Relaxed structures: Fm-3m Au(111) on I41/a CaWO4(101)

14 cells of Au(111) on 3 of CaWO4(101), with [11-2] along [1-3-1]; the film is strained by −0.5% and −4.7% in the plane and +3.4% along its normal. The learned potential PET-MAD placed the film on the substrate, for up to three pairs of terminations. DFT then relaxed up to 6 Å on each side of the interface, with the rest of the substrate held and the rest of the film rigid, and the same atoms of each slab alone.

The interface (Au70Ca24O96W24), relaxed in r2SCAN+rVV10:
214
Lattice="7.8325 6.2051 0 -7.8325 6.2051 0 0 0 44.8" pbc="T T F"
O -3.692 5.567 7.139
O 1.53 5.567 7.139
O 6.751 5.567 7.139
O -1.957 3.325 7.569
O 3.264 3.325 7.569
Ca -5.159 7.339 7.559
Ca 0.062 7.339 7.559
Ca 5.284 7.339 7.559
O 0.653 9.53 7.569
O 0.736 2.44 8.058
O -1.875 8.645 8.058
O 3.347 8.645 8.058
W -2.649 4.766 8.328
W 2.572 4.766 8.328
W -0.039 10.971 8.328
O -6.483 5.862 8.667
O -1.261 5.862 8.667
O 3.961 5.862 8.667
O -3.842 7.161 9.391
O 1.379 7.161 9.391
O 6.601 7.16 9.391
W 0.024 2.209 9.656
W -2.587 8.414 9.656
W 2.635 8.414 9.656
O -3.504 4.371 9.877
O 1.718 4.371 9.877
O -0.893 10.576 9.877
O -0.842 3.603 10.378
O 4.38 3.603 10.378
O 1.769 9.808 10.378
O 1.319 1.637 10.753
Ca -5.224 5.795 10.82
Ca -0.003 5.795 10.82
Ca 5.219 5.795 10.82
O -1.292 7.842 10.753
O 3.93 7.842 10.753
Ca -2.612 3.281 11.979
Ca 2.609 3.281 11.979
Ca -0.001 9.486 11.979
O -1.256 1.261 12.056
O -3.866 7.466 12.056
O 1.355 7.466 12.056
O -1.793 5.5 12.46
O 3.429 5.5 12.46
O 0.818 11.706 12.46
O -4.404 4.721 12.821
O 0.818 4.721 12.821
O -1.793 10.927 12.821
W 0 0.712 13.191
W -2.611 6.918 13.191
W 2.611 6.918 13.191
O 1.26 1.944 13.522
O -1.351 8.149 13.522
O 3.87 8.149 13.522
O -1.26 3.133 14.044
O -3.871 9.338 14.044
O 1.351 9.338 14.044
W -5.222 4.364 14.375
W 0 4.364 14.375
W 5.222 4.364 14.375
O -3.429 6.56 14.745
O 1.793 6.56 14.745
O 7.014 6.56 14.745
O -6.04 5.781 15.106
O -0.818 5.781 15.106
O 4.404 5.781 15.106
O -3.962 3.821 15.529
O 1.26 3.821 15.529
O -1.351 10.027 15.529
Ca -5.222 8.016 15.559
Ca 0 8.016 15.559
Ca 5.222 8.016 15.559
Ca -2.611 5.463 16.744
Ca 2.611 5.463 16.744
Ca 0 11.668 16.744
O -1.26 3.452 16.774
O 3.962 3.452 16.774
O 1.351 9.658 16.774
O 0.818 1.492 17.197
O -1.793 7.698 17.197
O 3.429 7.697 17.197
O -4.404 6.919 17.558
O 0.818 6.919 17.558
O 6.04 6.918 17.558
W 0 2.909 17.928
W -2.611 9.115 17.928
W 2.611 9.115 17.928
O -3.962 4.141 18.259
O 1.26 4.141 18.259
O -1.351 10.346 18.259
O -6.481 5.33 18.781
O -1.26 5.33 18.781
O 3.962 5.33 18.781
W -5.222 6.561 19.112
W 0 6.561 19.112
W 5.222 6.561 19.112
O -0.818 2.552 19.482
O -3.429 8.758 19.482
O 1.793 8.758 19.482
O 1.793 1.773 19.843
O -0.818 7.979 19.843
O 4.403 7.978 19.843
Ca -2.603 4 20.313
Ca 2.617 4.002 20.313
O -3.972 6.011 20.262
O 1.254 6.014 20.257
O 6.476 6.014 20.257
Ca 0.004 10.205 20.312
Ca 0.008 1.475 21.474
O -1.287 5.648 21.534
O -6.514 5.654 21.53
O 3.937 5.654 21.532
Ca -2.602 7.679 21.474
Ca 2.618 7.68 21.474
O -4.367 3.679 21.935
O 0.847 3.675 21.932
O -1.762 9.881 21.93
O 0.873 9.097 22.346
O -1.737 2.892 22.367
O 3.486 2.899 22.351
W -5.222 5.09 22.639
W 5.221 5.085 22.647
W -0.001 5.084 22.65
O -3.977 6.348 22.946
O 1.244 6.344 22.942
O 6.463 6.348 22.942
O 1.3 1.402 23.621
O -1.327 7.598 23.612
O 3.9 7.606 23.621
W -2.573 2.532 23.922
W 2.647 2.556 23.909
W 0.026 8.745 23.899
O -5.976 4.793 24.205
O -0.766 4.796 24.215
O 4.453 4.8 24.211
O 1.904 3.988 24.633
O -0.706 10.182 24.631
O -3.298 3.959 24.678
Ca -2.645 6.155 24.801
Ca 2.58 6.169 24.81
Ca -0.014 12.355 24.793
O -1.484 1.788 25.125
O -4.087 8.047 25.119
O 1.115 8.024 25.107
Au -1.491 1.544 27.639
Au -3.163 3.774 27.63
Au -0.357 4.207 27.611
Au 5.224 5.087 27.599
Au -4.852 5.968 27.642
Au 0.746 6.856 27.649
Au -3.719 8.634 27.614
Au 1.883 9.521 27.628
Au 1.305 1.976 27.659
Au 2.434 4.644 27.668
Au -2.03 6.42 27.75
Au 3.551 7.299 27.681
Au -0.926 9.084 27.656
Au 0.202 11.727 27.75
Au -0.267 2.642 30.132
Au 2.532 3.082 30.14
Au -4.745 4.411 30.149
Au 6.438 6.191 30.145
Au -3.624 7.078 30.15
Au 1.977 7.962 30.145
Au 4.775 8.408 30.135
Au -2.514 9.73 30.126
Au -1.948 4.846 30.174
Au 0.849 5.3 30.151
Au 3.65 5.74 30.171
Au -6.413 6.635 30.18
Au -0.815 7.524 30.169
Au 0.289 10.167 30.174
Au -0.186 1.084 32.585
Au -1.864 3.3 32.585
Au 0.934 3.744 32.585
Au 3.731 4.187 32.585
Au -6.34 5.073 32.585
Au -3.542 5.517 32.585
Au -0.745 5.96 32.585
Au 2.052 6.403 32.585
Au 4.85 6.846 32.585
Au -5.221 7.733 32.585
Au -2.423 8.176 32.585
Au 0.374 8.619 32.585
Au 3.171 9.062 32.585
Au -1.304 10.835 32.585
Au -1.679 1.678 35.046
Au 1.119 2.121 35.046
Au -3.357 3.894 35.046
Au -0.56 4.337 35.046
Au 2.238 4.78 35.046
Au 5.035 5.224 35.046
Au -5.035 6.11 35.046
Au -2.238 6.553 35.046
Au 0.559 6.996 35.046
Au 3.357 7.44 35.046
Au -3.916 8.769 35.046
Au -1.119 9.213 35.046
Au 1.678 9.656 35.046
Au 0 11.872 35.046
Au -0.378 2.709 37.573
Au 2.419 3.153 37.573
Au -4.854 4.482 37.573
Au -2.057 4.925 37.573
Au 0.74 5.369 37.573
Au 3.538 5.812 37.573
Au 6.335 6.255 37.573
Au -6.533 6.698 37.573
Au -3.735 7.142 37.573
Au -0.938 7.585 37.573
Au 1.859 8.028 37.573
Au 4.657 8.471 37.573
Au -2.616 9.801 37.573
Au 0.181 10.244 37.573

The strained slab of Fm-3m Au(111) alone (Au70), relaxed in r2SCAN+rVV10:
70
Lattice="7.8325 6.2051 0 -7.8325 6.2051 0 0 0 23.04" pbc="T T F"
Au -1.446 1.505 6.574
Au 1.351 1.948 6.574
Au -3.124 3.721 6.573
Au -0.327 4.164 6.573
Au 2.47 4.607 6.574
Au 5.268 5.051 6.574
Au -4.803 5.937 6.573
Au -2.005 6.38 6.573
Au 0.792 6.823 6.573
Au 3.589 7.266 6.574
Au -3.684 8.596 6.574
Au -0.886 9.039 6.574
Au 1.911 9.483 6.574
Au 0.233 11.699 6.573
Au -0.188 2.572 9.088
Au 2.609 3.015 9.089
Au -4.664 4.345 9.089
Au -1.867 4.788 9.088
Au 0.931 5.231 9.088
Au 3.728 5.674 9.089
Au 6.526 6.118 9.089
Au -6.342 6.561 9.089
Au -3.545 7.004 9.088
Au -0.748 7.447 9.088
Au 2.05 7.891 9.089
Au 4.847 8.334 9.088
Au -2.426 9.663 9.089
Au 0.371 10.107 9.088
Au -0.041 0.98 11.524
Au -1.72 3.196 11.524
Au 1.078 3.639 11.524
Au 3.875 4.083 11.524
Au -6.195 4.969 11.524
Au -3.398 5.412 11.524
Au -0.601 5.856 11.524
Au 2.197 6.299 11.524
Au 4.994 6.742 11.524
Au -5.076 7.629 11.524
Au -2.279 8.072 11.524
Au 0.518 8.515 11.524
Au 3.316 8.958 11.524
Au -1.16 10.731 11.524
Au -1.534 1.574 13.985
Au 1.263 2.017 13.985
Au -3.213 3.79 13.985
Au -0.415 4.233 13.985
Au 2.382 4.676 13.985
Au 5.179 5.119 13.985
Au -4.891 6.006 13.985
Au -2.094 6.449 13.985
Au 0.704 6.892 13.985
Au 3.501 7.335 13.985
Au -3.772 8.665 13.985
Au -0.975 9.108 13.985
Au 1.823 9.552 13.985
Au 0.144 11.768 13.985
Au -0.234 2.605 16.512
Au 2.563 3.049 16.512
Au -4.71 4.378 16.512
Au -1.913 4.821 16.512
Au 0.885 5.265 16.512
Au 3.682 5.708 16.512
Au 6.479 6.151 16.512
Au -6.388 6.594 16.512
Au -3.591 7.038 16.512
Au -0.794 7.481 16.512
Au 2.004 7.924 16.512
Au 4.801 8.367 16.512
Au -2.472 9.697 16.512
Au 0.325 10.14 16.512
